Relaxed structures: P6/mmm NbAu2(11-20) on Fm-3m PbS(100)

3 cells of NbAu2(11-20) on 4 of PbS(100), with [0001] along [011]; the film is strained by +4.4% and +2.5% in the plane and −3.0% along its normal. The learned potential PET-MAD placed the film on the substrate, for up to three pairs of terminations. DFT then relaxed up to 6 Å on each side of the interface, with the rest of the substrate held and the rest of the film rigid, and the same atoms of each slab alone.

The strained slab of P6/mmm NbAu2(11-20) alone (30 Au and 15 Nb atoms), relaxed in r2SCAN+rVV10:
45
Lattice="8.4066 0 0 0 8.4066 0 0 0 22.4" pbc="T T F"
Au 2.73 1.445 6.634
Au 5.532 1.445 6.634
Au 8.335 1.445 6.634
Au 2.729 4.352 6.635
Au 5.531 4.352 6.635
Au 8.334 4.352 6.635
Nb 1.329 7.103 6.924
Nb 4.131 7.103 6.924
Nb 6.933 7.103 6.924
Nb 1.328 2.899 8.857
Nb 4.13 2.899 8.857
Nb 6.932 2.899 8.857
Au 2.73 0.076 8.985
Au 5.532 0.076 8.985
Au 8.335 0.076 8.985
Au 2.73 5.722 8.985
Au 5.532 5.722 8.985
Au 8.334 5.722 8.985
Au 2.729 1.534 11.201
Au 5.531 1.534 11.201
Au 8.333 1.534 11.201
Au 2.73 4.264 11.201
Au 5.532 4.264 11.201
Au 8.334 4.264 11.201
Nb 1.328 7.101 11.201
Nb 4.13 7.101 11.201
Nb 6.932 7.101 11.201
Au 2.732 0.069 13.415
Au 5.534 0.069 13.415
Au 8.337 0.069 13.415
Au 2.725 5.73 13.414
Au 5.527 5.73 13.414
Au 8.329 5.73 13.414
Nb 1.327 2.9 13.554
Nb 4.129 2.9 13.554
Nb 6.931 2.9 13.554
Nb 1.33 7.103 15.514
Nb 4.133 7.103 15.514
Nb 6.935 7.103 15.514
Au 2.732 1.415 15.787
Au 5.534 1.415 15.787
Au 8.337 1.415 15.787
Au 2.731 4.387 15.785
Au 5.533 4.387 15.785
Au 8.335 4.387 15.785
